Relaxed structures from a DFT study of Al on Ti's site paired with one Ti vacancy in Al2Ti (Cmmm)

They can include metastable forms and reference structures, such as a clean host or a free molecule. Learned potentials proposed many of the starting structures, and made any amorphous part.

A periodic cell (Al97Ti46), relaxed in r2SCAN:
143
Lattice="-7.8275 0 11.9742 -7.8275 0 -11.9742 7.8275 -12.0748 0" pbc="T T T"
Al -3.909 -6.035 -11.941
Al -1.962 -9.996 -9.969
Al -5.868 -2.083 -9.979
Al -7.829 -0.002 -9.981
Al -1.963 -12.073 -7.981
Ti 0.009 -10.195 -7.983
Ti -1.957 -7.931 -7.989
Al -3.914 -6.031 -7.971
Ti -5.878 -4.146 -7.984
Ti -7.833 -1.892 -7.982
Al -5.867 -0.01 -7.976
Al -1.949 -9.985 -5.982
Al 1.96 -10.007 -6.029
Al -3.916 -8.115 -5.994
Al 0.008 -8.12 -6.019
Al -5.886 -6.035 -5.982
Al -1.957 -6.043 -5.985
Al -7.845 -3.977 -6.023
Al -3.915 -3.954 -5.989
Al -9.796 -2.09 -6.034
Al -5.88 -2.092 -5.979
Al -7.828 -0.007 -5.976
Al -3.914 -0.002 -5.979
Al 1.978 -8.072 -4.078
Al 1.958 -12.072 -3.992
Ti -3.915 -10.182 -3.99
Ti 0.033 -10.164 -3.989
Ti 3.914 -10.117 -3.989
Ti -5.852 -7.931 -3.991
Ti -1.966 -7.926 -4.001
Al 0.058 -6.058 -4.036
Al -7.885 -6.045 -3.997
Al -3.915 -6.034 -3.991
Ti -5.862 -4.144 -3.992
Ti -1.954 -4.141 -3.996
Al -9.816 -4.004 -4.006
Ti -11.732 -1.942 -3.987
Ti -7.871 -1.933 -3.993
Ti -3.909 -1.887 -3.992
Al -9.792 -0.016 -3.993
Al 2.018 -6.08 -2.056
Al 3.911 -12.069 -2.006
Al -5.879 -9.978 -1.999
Al -1.95 -9.984 -2.005
Al 1.961 -9.979 -1.97
Al -7.844 -8.094 -1.962
Al -3.911 -8.114 -1.989
Al 0.014 -8.101 -1.977
Al 3.925 -8.042 -1.958
Al -9.831 -6.045 -1.992
Al -5.885 -6.036 -1.998
Al -1.934 -6.045 -2.007
Al -7.847 -3.982 -1.964
Al -3.912 -3.955 -1.993
Al 0.003 -3.96 -1.995
Al -9.791 -2.094 -1.954
Al -5.881 -2.093 -2.003
Al -1.96 -2.075 -1.994
Al -11.746 -0.003 -2.002
Al -7.828 -0.006 -2.01
Al 1.959 -12.07 -0.015
Al 5.864 -12.067 -0.005
Ti -7.828 -10.182 0.003
Ti -3.914 -10.191 -0.01
Ti 0.005 -10.183 -0.021
Ti 3.911 -10.146 -0.033
Ti -5.875 -7.915 0.017
Ti -1.959 -7.927 0.018
Al -7.837 -6.032 0.001
Al -3.914 -6.033 -0.01
Al 0.01 -6.037 -0.021
Ti -5.876 -4.155 0.012
Ti -1.941 -4.15 -0.003
Ti 1.952 -4.144 0.01
Ti -11.737 -1.918 -0.013
Ti -7.832 -1.894 -0.004
Ti -3.916 -1.884 -0.006
Ti -0.003 -1.878 -0.004
Al -13.695 -0.004 -0.01
Al -9.787 -0.002 -0.009
Ti -9.767 -7.932 0.093
Ti 1.953 -7.915 0.054
Ti -9.786 -4.143 0.074
Al 0.002 -12.07 1.987
Al 3.912 -12.065 1.989
Al -5.865 -10.006 1.982
Al -1.956 -10.001 1.978
Al 1.962 -9.991 1.994
Al -7.819 -8.124 2.014
Al -3.918 -8.124 1.98
Al 0.009 -8.121 1.982
Al 3.911 -8.116 2.019
Al -9.764 -6.031 2.034
Al -5.869 -6.03 2.022
Al -1.966 -6.03 1.978
Al 1.957 -6.024 2.006
Al -11.746 -3.955 2.017
Al -7.818 -3.948 2.016
Al -3.922 -3.949 1.983
Al 0.007 -3.945 1.983
Al -9.785 -2.083 2.002
Al -5.869 -2.072 1.985
Al -1.961 -2.078 1.982
Al -11.739 -0.004 1.992
Ti -5.87 -7.968 3.946
Ti -1.933 -7.942 3.892
Ti -1.956 -4.133 3.912
Al 1.959 -12.072 3.998
Ti -3.915 -10.168 4.007
Ti 0.002 -10.183 3.986
Ti 3.91 -10.185 3.999
Ti 1.95 -7.918 3.984
Al -3.934 -6.04 4.041
Al -0.01 -6.03 3.993
Ti -9.766 -4.146 4.003
Ti -5.873 -4.113 3.998
Ti -11.739 -1.891 3.997
Ti -7.82 -1.879 3.984
Ti -3.917 -1.907 3.999
Al -9.786 0 3.989
Al -7.785 -6.041 4.06
Al -1.956 -9.991 5.937
Al -3.896 -8.075 5.918
Al 0.005 -12.066 5.991
Al 1.948 -9.98 5.992
Al -0.015 -8.097 5.951
Al -1.97 -6.042 5.961
Al -7.805 -3.971 5.988
Al -3.935 -4.021 5.969
Al -9.775 -2.083 5.988
Al -5.875 -2.1 5.988
Al -3.923 0.001 5.993
Ti -3.86 -6.096 7.909
Al 1.954 -12.068 7.984
Al -1.961 -12.05 7.983
Ti -0.036 -10.139 7.982
Al -1.971 -8.099 7.973
Ti -5.913 -4.078 7.982
Ti -7.831 -1.877 7.993
Al -0.001 -12.063 9.976
Al -1.956 -9.983 10.022
Al -3.92 -4.045 9.973
Al -5.869 -2.093 9.985

A periodic cell (Al97Ti46), relaxed in r2SCAN:
143
Lattice="-7.8275 0 11.9742 -7.8275 0 -11.9742 7.8275 -12.0748 0" pbc="T T T"
Al -3.917 -6.033 -11.961
Al -1.96 -9.989 -9.983
Al -5.871 -2.105 -9.951
Al -7.836 -0.01 -9.969
Al -1.975 -12.064 -7.987
Ti 0.002 -10.189 -7.99
Ti -1.959 -7.929 -7.974
Ti -7.857 -1.91 -7.958
Al -5.869 -0.033 -7.986
Al -3.964 -5.945 -7.937
Al -0.011 -12.065 -5.995
Al -1.97 -9.985 -5.996
Al 1.961 -9.999 -5.995
Al -3.951 -8.076 -5.987
Al 0.008 -8.123 -5.996
Al -1.955 -6.027 -5.987
Al -7.858 -3.977 -6.015
Al -3.889 -3.986 -5.97
Al -9.799 -2.057 -6.031
Al -5.869 -2.072 -6.031
Ti -5.902 -5.974 -5.943
Al -5.882 -3.928 -4.079
Al 1.963 -12.072 -4.006
Ti -3.913 -10.193 -3.992
Ti -0.004 -10.18 -3.997
Ti 3.924 -10.178 -3.997
Ti -5.853 -8 -3.995
Ti -1.935 -7.95 -4
Ti 1.949 -7.95 -3.987
Al 0.013 -6.058 -3.991
Al -7.827 -6.017 -4.022
Al -3.921 -6.005 -4.033
Ti -1.876 -4.137 -3.971
Al -9.786 -3.903 -3.999
Ti -11.721 -1.911 -3.992
Ti -7.843 -1.887 -4.001
Ti -3.915 -1.889 -4.003
Al -9.794 0.001 -3.993
Al -5.875 -5.982 -2.062
Al 0 -12.065 -2.005
Al 3.919 -12.072 -2.004
Al -5.873 -10.006 -1.986
Al -1.955 -9.997 -1.988
Al 1.961 -9.997 -1.995
Al -7.843 -8.114 -2.015
Al -3.901 -8.118 -2.009
Al 0.002 -8.125 -1.989
Al 3.917 -8.116 -1.994
Al -9.771 -5.993 -2.031
Al -1.961 -6.04 -2.007
Al 1.966 -6.039 -1.995
Al -11.734 -3.968 -1.981
Al -7.826 -3.969 -1.983
Al -3.909 -3.964 -2.017
Al 0.007 -3.965 -1.973
Al -9.791 -2.06 -1.959
Al -5.868 -2.075 -1.993
Al -1.948 -2.088 -1.995
Al -11.748 -0.007 -1.99
Ti -7.827 -10.19 0.007
Ti -3.919 -10.188 0.003
Ti 0.005 -10.184 0.002
Ti 3.914 -10.188 0.005
Ti -9.786 -7.913 -0.005
Ti -5.882 -7.925 -0.038
Ti -1.955 -7.917 -0.001
Ti 1.97 -7.93 -0.01
Al -7.828 -6.039 -0.012
Al -3.915 -6.046 -0.019
Al 0.007 -6.041 0.014
Ti -9.782 -4.158 0.041
Ti -5.859 -4.165 0.027
Ti -1.958 -4.154 0.001
Ti 1.949 -4.157 0.011
Ti -11.744 -1.917 0.011
Ti -7.821 -1.912 -0.048
Ti -3.922 -1.901 -0.034
Ti 0.008 -1.906 0.028
Al -13.698 -0.016 0.018
Al -9.785 -0.003 0.001
Al -5.869 -0.001 -0.011
Al -1.956 -0.01 0.004
Al -5.871 -9.995 1.991
Al -1.955 -9.992 1.988
Al 1.957 -9.987 1.99
Al -7.827 -8.124 1.991
Al -3.917 -8.126 1.985
Al 0.002 -8.104 2.003
Al 3.91 -8.103 2.007
Al -5.871 -6.064 1.986
Al -9.796 -6.043 2.011
Al -1.952 -6.045 1.996
Al 1.957 -5.989 2.049
Al -11.75 -3.971 2.025
Al -7.818 -3.964 1.982
Al -3.924 -3.965 1.975
Al 0.003 -3.972 2.017
Al -9.776 -2.092 1.992
Al -5.871 -2.085 1.98
Al -1.966 -2.091 1.989
Al -11.733 -0.013 2.001
Al -7.826 -0.008 1.985
Al -3.916 -0.007 1.989
Ti -2.018 -4.143 3.93
Ti -3.911 -10.193 3.98
Ti 0.001 -10.183 3.985
Ti 3.907 -10.178 3.989
Ti -5.859 -7.933 3.998
Ti -1.962 -7.936 3.998
Ti 1.943 -7.926 4.01
Al -7.82 -6.054 3.99
Al -3.921 -6.049 3.988
Al 0.029 -5.957 4.009
Ti -5.879 -4.156 3.963
Ti -9.728 -4.138 3.969
Ti -11.717 -1.908 4.006
Ti -7.821 -1.896 3.987
Ti -3.918 -1.903 3.999
Al -9.768 -0.001 3.985
Al -5.872 -0.003 3.99
Al -3.899 -12.073 5.978
Al 3.902 -12.073 5.986
Al -1.947 -9.985 5.978
Al 1.954 -9.989 5.982
Al -3.919 -8.116 5.984
Al 0.028 -8.086 5.999
Al -5.864 -6.038 5.989
Al -1.958 -5.997 5.998
Al -7.808 -3.968 5.978
Al -3.926 -3.967 5.975
Al -9.775 -2.104 5.988
Al -5.87 -2.096 5.989
Al -7.821 -0.005 5.983
Ti -0.007 -10.193 7.984
Ti -1.99 -7.956 7.975
Al -3.912 -6.019 7.982
Ti -5.899 -4.148 7.992
Ti -7.825 -1.898 7.985
Al -9.776 -0.004 7.981
Al -5.873 -0.01 7.985
Al -1.959 -9.993 9.989
Al -5.868 -2.095 9.984
Al -7.825 -0.012 9.99

A periodic cell (Al97Ti46), relaxed in r2SCAN:
143
Lattice="-7.8275 0 11.9742 -7.8275 0 -11.9742 7.8275 -12.0748 0" pbc="T T T"
Al -1.956 -9.993 -9.986
Al -5.871 -2.083 -9.997
Al -7.825 -0.008 -9.989
Al -1.946 -12.068 -7.985
Ti 0.003 -10.184 -7.983
Ti -1.973 -7.948 -7.977
Al -3.928 -6.059 -7.986
Ti -5.864 -4.157 -8.011
Ti -7.822 -1.903 -7.977
Al -5.87 -0.003 -7.986
Al -3.903 -12.071 -5.982
Al 0.01 -12.072 -5.985
Al -1.943 -9.986 -5.986
Al 1.961 -9.982 -5.987
Al -3.922 -8.125 -5.986
Al 0.041 -8.069 -5.988
Al -5.878 -6.04 -5.983
Al -1.967 -6.027 -5.99
Al -7.813 -3.969 -6.005
Al -3.937 -3.967 -5.996
Al -9.769 -2.065 -6.037
Al -5.871 -2.094 -5.983
Al -3.922 -0.002 -5.989
Ti -3.915 -10.193 -3.992
Ti 0.003 -10.18 -3.995
Ti 3.916 -10.177 -3.992
Ti -5.864 -7.952 -3.986
Ti -1.962 -7.933 -4.004
Ti 1.95 -7.934 -3.999
Al -3.926 -6.055 -3.993
Al -7.83 -6.021 -3.992
Al 0.019 -5.951 -4.018
Ti -5.848 -4.147 -3.98
Ti -2.028 -4.137 -3.975
Al -9.77 -3.909 -3.991
Ti -11.702 -1.923 -4.009
Ti -7.845 -1.912 -3.993
Ti -3.918 -1.896 -3.991
Al -9.769 -0.003 -3.994
Al -5.869 -0.003 -3.991
Al 1.964 -5.955 -2.072
Al -5.876 -10.003 -1.998
Al -1.955 -9.994 -1.994
Al 1.961 -9.993 -1.994
Al -7.835 -8.117 -2
Al -3.913 -8.127 -1.994
Al -0.005 -8.104 -2.01
Al 3.925 -8.097 -2.01
Al -9.793 -5.992 -2.018
Al -5.879 -6.045 -2
Al -1.955 -6.037 -2.005
Al -11.733 -3.974 -1.961
Al -7.834 -3.969 -1.976
Al -3.92 -3.964 -1.977
Al -0.01 -3.969 -2.015
Al -9.774 -2.064 -1.952
Al -5.874 -2.094 -1.991
Al -1.969 -2.091 -1.992
Al -11.739 -0.008 -2.011
Al -7.821 -0.003 -1.995
Al -3.918 -0.006 -1.99
Ti -7.826 -10.191 -0.003
Ti -3.92 -10.188 -0.007
Ti 0.004 -10.185 -0.006
Ti 3.914 -10.187 -0.001
Ti -9.781 -7.915 0.003
Ti -5.883 -7.93 -0.009
Ti -1.957 -7.92 0.001
Ti 1.969 -7.927 -0.035
Al -7.825 -6.041 0.01
Al -3.918 -6.048 0.007
Al 0.003 -6.042 -0.026
Ti -5.863 -4.166 -0.012
Ti -1.962 -4.154 0.01
Ti 1.943 -4.158 0.01
Ti -11.745 -1.911 -0.041
Ti -7.82 -1.913 0.02
Ti -3.925 -1.902 0.031
Ti 0.006 -1.904 -0.03
Al -13.7 -0.015 -0.028
Al -9.784 -0.002 -0.003
Al -5.87 -0.002 0.003
Al -1.957 -0.009 0
Ti -9.779 -4.16 0.053
Al 3.919 -12.073 2.003
Al -5.871 -9.993 1.987
Al -1.956 -9.997 1.984
Al 1.957 -9.995 1.99
Al -7.828 -8.114 2.011
Al -3.91 -8.116 2.004
Al 0.008 -8.129 1.98
Al 3.909 -8.126 1.988
Al -1.958 -6.051 1.996
Al 1.957 -6.063 1.981
Al -9.776 -6.048 2.014
Al -5.869 -6.004 2.037
Al -11.755 -3.963 1.979
Al -7.823 -3.968 2.018
Al -3.914 -3.968 2.009
Al 0.013 -3.965 1.97
Al -9.793 -2.087 1.996
Al -5.869 -2.074 1.989
Al -1.948 -2.087 1.99
Al -11.743 -0.009 1.981
Al -7.832 0 2
Ti -1.881 -4.144 3.922
Ti -3.911 -10.191 3.986
Ti -0.004 -10.186 3.989
Ti 3.915 -10.181 3.992
Ti -5.856 -7.959 4.009
Ti -1.932 -7.955 3.991
Ti 1.946 -7.938 3.999
Al 0.013 -6.055 3.984
Al -3.915 -6.017 4.019
Ti -9.857 -4.138 3.963
Ti -11.75 -1.895 3.984
Ti -7.827 -1.891 4.004
Ti -3.912 -1.894 4.011
Al -9.794 -0.004 3.987
Al -5.872 -0.006 4.006
Al -7.809 -6.008 4.053
Al -5.882 -3.947 4.079
Al -3.866 -3.983 5.93
Al -1.968 -9.983 5.987
Al 1.953 -10.002 5.99
Al -3.941 -8.078 5.988
Al 0.004 -8.117 5.995
Al -1.951 -5.997 5.983
Ti -5.836 -5.939 6.027
Al -7.874 -3.983 5.981
Al -9.8 -2.101 5.981
Al -5.873 -2.095 6.038
Al -7.843 -0.002 5.991
Ti -0.006 -10.191 7.983
Ti -1.95 -7.924 7.97
Al -3.921 -5.917 7.97
Ti -7.858 -1.912 7.967
Al -9.802 0 7.981
Al -5.875 -0.04 7.982
Al -5.871 -2.124 9.941
Al -1.958 -9.987 9.983
Al -7.836 -0.011 9.966
Al -3.915 -6.037 11.959

A periodic cell (Al97Ti46), relaxed in r2SCAN:
143
Lattice="-7.8275 0 11.9742 -7.8275 0 -11.9742 7.8275 -12.0748 0" pbc="T T T"
Al -1.958 -9.99 -9.983
Al -5.871 -2.083 -9.998
Al -7.823 -0.008 -9.989
Al -1.943 -12.062 -7.986
Ti 0.005 -10.182 -7.985
Ti -1.974 -7.944 -7.972
Al -3.926 -6.054 -7.985
Ti -5.863 -4.153 -8.012
Ti -7.827 -1.902 -7.969
Al -5.87 -0.005 -7.985
Al 0.016 -12.068 -5.987
Al 3.903 -12.073 -5.991
Al -1.956 -9.996 -5.992
Al 1.96 -9.991 -5.992
Al -3.926 -8.122 -5.991
Al 0.032 -8.076 -5.989
Al -5.878 -6.033 -5.984
Al -1.955 -6.014 -5.987
Al -7.813 -3.962 -6.002
Al -3.934 -3.963 -5.996
Al -5.87 -2.092 -5.984
Al -9.785 -2.045 -6.03
Al -1.941 -12.065 -3.994
Ti -3.918 -10.186 -4
Ti 0.002 -10.185 -3.993
Ti 3.917 -10.185 -3.991
Ti 1.94 -7.987 -4.004
Ti -5.864 -7.948 -3.989
Ti -1.98 -7.947 -4.005
Al -3.928 -6.054 -3.992
Al -7.83 -6.019 -3.994
Al 0.005 -5.984 -4.037
Ti -5.845 -4.144 -3.979
Ti -2.051 -4.129 -3.963
Al -9.759 -3.908 -3.986
Ti -11.667 -1.893 -3.959
Ti -7.847 -1.906 -3.998
Ti -3.912 -1.895 -3.996
Al -5.867 -0.007 -3.99
Al 1.961 -5.964 -2.08
Al -3.911 -12.062 -2.006
Al -5.875 -10.007 -2.001
Al -1.959 -9.993 -1.991
Al 1.96 -10.002 -1.99
Al -7.829 -8.119 -1.996
Al -3.919 -8.128 -1.991
Al -0.013 -8.111 -2.016
Al 3.93 -8.107 -2.02
Al -9.795 -5.997 -2.027
Al -5.88 -6.043 -1.997
Al -1.953 -6.041 -2.008
Al -11.738 -3.969 -1.986
Al -7.829 -3.966 -1.974
Al -3.925 -3.963 -1.97
Al -0.005 -3.964 -2.024
Al -5.873 -2.092 -1.987
Al -1.982 -2.084 -1.98
Al -7.817 -0.004 -1.99
Al -3.919 -0.009 -1.985
Al -9.761 -2.058 -1.945
Ti -11.754 -1.911 -0.062
Ti -7.825 -10.184 0.005
Ti -3.921 -10.181 0.001
Ti 0.007 -10.182 -0.003
Ti 3.912 -10.184 0.001
Ti -9.783 -7.913 -0.002
Ti -5.883 -7.925 -0.002
Ti -1.957 -7.918 -0.001
Ti 1.969 -7.922 -0.044
Al -7.826 -6.038 0.012
Al -3.919 -6.045 0.012
Al 0.003 -6.045 -0.025
Ti -9.786 -4.165 0.044
Ti -5.862 -4.165 -0.008
Ti -1.957 -4.16 0.003
Ti 1.946 -4.164 0.02
Ti -7.815 -1.914 0.03
Ti -3.93 -1.903 0.045
Ti 0.015 -1.901 -0.048
Al -13.7 0 -0.015
Al -9.784 0.001 0
Al -5.87 -0.003 0.008
Al -1.957 -0.006 0.002
Al 3.922 -12.071 2.003
Al -5.871 -9.991 1.99
Al -1.954 -9.993 1.987
Al 1.958 -10.004 1.996
Al -7.831 -8.107 2.015
Al -3.908 -8.108 2.01
Al 0.01 -8.129 1.982
Al 3.906 -8.127 1.989
Al 1.957 -6.064 1.982
Al -9.778 -6.048 2.012
Al -1.957 -6.049 1.997
Al -11.759 -3.962 1.974
Al -7.825 -3.969 2.02
Al -3.911 -3.969 2.012
Al 0.018 -3.963 1.966
Al -9.808 -2.085 1.98
Al -5.869 -2.075 2.014
Al -1.932 -2.084 1.976
Al -11.745 -0.009 1.981
Al -7.835 0.001 2
Al -5.869 -5.988 2.054
Ti -1.873 -4.133 3.92
Al -1.97 -12.072 3.985
Ti -3.913 -10.186 3.984
Ti 0.003 -10.192 3.989
Ti 3.907 -10.188 3.994
Ti -5.856 -7.954 4.017
Ti -1.933 -7.951 3.999
Ti 1.946 -7.934 4
Al -3.914 -5.995 4.023
Al 0.011 -6.049 3.987
Ti -9.863 -4.129 3.956
Ti -11.744 -1.894 3.992
Ti -7.879 -1.9 3.966
Ti -3.856 -1.904 3.969
Al -5.871 -0.056 4.018
Al -7.812 -5.99 4.052
Al -5.881 -3.848 4.172
Al -1.956 -9.996 5.982
Al 1.954 -10.002 5.984
Al -3.937 -8.084 5.994
Al 0.009 -8.117 5.989
Al -1.965 -5.984 5.994
Ti -5.839 -5.947 6.02
Al -7.86 -3.947 6.002
Al -3.875 -3.941 5.964
Al -9.78 -2.084 5.985
Al -7.816 -0.044 5.984
Al -3.933 -0.038 5.987
Al -5.854 -3.818 7.795
Al -1.97 -12.07 7.981
Ti -0.001 -10.187 7.974
Ti -1.926 -7.951 7.97
Al -3.912 -5.998 7.952
Ti -7.884 -1.898 8.009
Al -5.876 -0.051 7.953
Al -0.008 -12.069 9.97
Al -1.954 -9.99 9.985
Al -5.872 -2.074 9.954
Al -3.915 -6.039 11.955

A periodic cell (Al97Ti46), relaxed in r2SCAN:
143
Lattice="-7.8275 0 11.9742 -7.8275 0 -11.9742 7.8275 -12.0748 0" pbc="T T T"
Al -1.96 -9.99 -9.98
Al -5.875 -2.081 -9.975
Al -7.828 0.001 -9.974
Al -1.957 -12.065 -7.983
Al 1.957 -12.072 -7.981
Ti 0.002 -10.18 -7.983
Ti -1.963 -7.93 -7.992
Al -3.915 -6.039 -7.985
Ti -5.86 -4.149 -7.995
Ti -7.83 -1.899 -7.961
Al 0.004 -12.067 -5.985
Al -1.963 -9.994 -5.993
Al 1.964 -9.993 -5.992
Al -3.913 -8.124 -5.989
Al -0.004 -8.12 -5.999
Al -5.876 -6.022 -5.974
Al -1.957 -6.036 -5.998
Al -7.824 -3.962 -6
Al -3.91 -3.955 -5.994
Al -9.787 -2.059 -6.026
Al -5.866 -2.09 -5.98
Ti -3.903 -10.194 -3.978
Ti 0 -10.176 -4.001
Ti 3.902 -10.187 -3.978
Ti -5.856 -7.937 -3.988
Ti -1.957 -7.93 -3.997
Ti 1.939 -7.94 -3.998
Al -7.834 -5.995 -3.977
Al -3.911 -6.037 -3.988
Al -0.006 -6.042 -3.998
Ti -1.957 -4.151 -3.994
Ti -5.843 -4.127 -3.967
Al -9.79 -3.905 -3.974
Ti -11.733 -1.913 -4.002
Ti -7.848 -1.909 -4.008
Ti -3.898 -1.891 -4.002
Al -9.779 -0.016 -3.98
Al -5.875 -0.01 -3.981
Al -5.873 -9.995 -1.995
Al -1.948 -10.009 -1.988
Al 1.948 -10.01 -1.991
Al -7.833 -8.109 -2.004
Al -3.908 -8.125 -1.993
Al -0.003 -8.132 -1.999
Al 3.911 -8.114 -2.003
Al -9.793 -5.99 -2.01
Al -5.868 -6.026 -1.994
Al -1.956 -6.044 -1.995
Al 1.958 -6.031 -2.005
Al -0.006 -3.956 -1.992
Al -11.746 -3.948 -1.982
Al -7.834 -3.944 -1.958
Al -3.902 -3.946 -1.985
Al -5.876 -2.078 -1.987
Al -1.952 -2.08 -1.998
Al -11.734 -0.013 -1.991
Al -7.824 -0.043 -1.977
Al -3.923 -0.01 -1.987
Al -9.752 -2.064 -1.921
Al 5.87 -12.072 0.003
Ti -7.829 -10.182 0.003
Ti -3.918 -10.184 0.001
Ti 0.002 -10.209 0.001
Ti 3.911 -10.189 0.003
Ti -9.782 -7.922 -0.003
Ti -5.887 -7.919 -0.015
Ti -1.952 -7.944 0.003
Ti 1.963 -7.936 -0.017
Al -3.9 -6.052 -0.002
Al 0 -6.05 -0.004
Al -7.828 -6.002 -0.004
Al 3.901 -6.042 -0.007
Ti -9.803 -4.152 0.045
Ti -1.952 -4.152 0.01
Ti -5.835 -4.146 0.013
Ti 1.942 -4.15 0.01
Ti -11.754 -1.903 -0.015
Ti -3.894 -1.893 0.002
Ti -0.002 -1.887 0.002
Al -9.739 -0.07 0.004
Al -5.923 -0.09 -0.002
Al -13.7 0 -0.005
Al -5.871 -9.99 1.993
Al -1.947 -10.006 1.99
Al 1.946 -10.005 1.991
Al -7.826 -8.12 1.995
Al -3.912 -8.126 1.992
Al 0.004 -8.132 1.998
Al 3.902 -8.126 1.994
Al -1.955 -6.052 1.992
Al 1.955 -6.051 1.994
Al -9.795 -6.046 1.992
Al -5.863 -6.046 1.987
Al 0.004 -3.957 1.996
Al -11.751 -3.947 1.992
Al -7.824 -3.946 1.98
Al -3.913 -3.947 1.991
Al -9.775 -2.068 1.983
Al -5.879 -2.069 1.985
Al -1.953 -2.081 2.001
Al -11.735 -0.013 1.986
Al -7.827 -0.044 1.974
Al -3.921 -0.012 1.992
Ti -1.956 -4.155 3.949
Ti -3.903 -10.192 3.973
Ti -0.001 -10.174 3.999
Ti 3.897 -10.189 3.977
Ti -5.858 -7.924 4
Ti -1.955 -7.928 3.997
Ti 1.944 -7.921 4.012
Al -7.83 -6.036 3.976
Al -3.914 -6.032 3.989
Al -0.001 -6.036 3.998
Ti -9.783 -4.134 3.959
Ti -5.888 -4.135 3.955
Ti -11.751 -1.888 4
Ti -7.832 -1.89 4.004
Ti -3.902 -1.899 4.015
Al -9.779 -0.004 3.979
Al -5.878 -0.006 3.986
Al -3.915 -12.067 5.986
Al 0 -12.068 5.986
Al 3.908 -12.067 5.99
Al -1.963 -9.983 5.988
Al 1.957 -9.992 5.991
Al -3.912 -8.114 5.991
Al -0.006 -8.109 6
Al -5.875 -6.026 5.982
Al -1.957 -5.99 6.008
Al -7.835 -3.956 5.974
Al -3.921 -3.963 5.968
Al -9.788 -2.081 5.981
Al -5.874 -2.089 5.986
Al -1.958 -12.067 7.984
Ti -0.004 -10.177 7.98
Ti -1.961 -7.919 7.984
Al -3.918 -6.008 7.981
Ti -5.907 -4.142 7.977
Ti -7.834 -1.889 7.973
Al -5.874 0.001 7.985
Al 0 -12.072 9.978
Al -1.96 -9.984 9.981
Al -5.878 -2.088 9.969
